Relaxed crystal structures

Al2BiP (I-42d), relaxed in r2SCAN+rVV10:
{"group": "I-42d", "cell": {"a": 5.901, "c": 11.65}, "sites": [["Al", "8d", 0.297, 0.25, 0.125], ["Bi", "4a", 0, 0, 0], ["P", "4b", 0, 0, 0.5]]}

BaAs2P (C2), relaxed in r2SCAN+rVV10:
{"group": "C2", "cell": {"a": 10.018, "b": 7.668, "c": 5.99, "beta": 113.47}, "sites": [["Ba", "4c", 0.1605, 0, 0.3398], ["As", "4c", 0.9911, 0.4863, 0.2023], ["As", "4c", 0.8574, 0.7606, 0.1733], ["P", "4c", 0.8568, 0.2352, 0.1799]]}
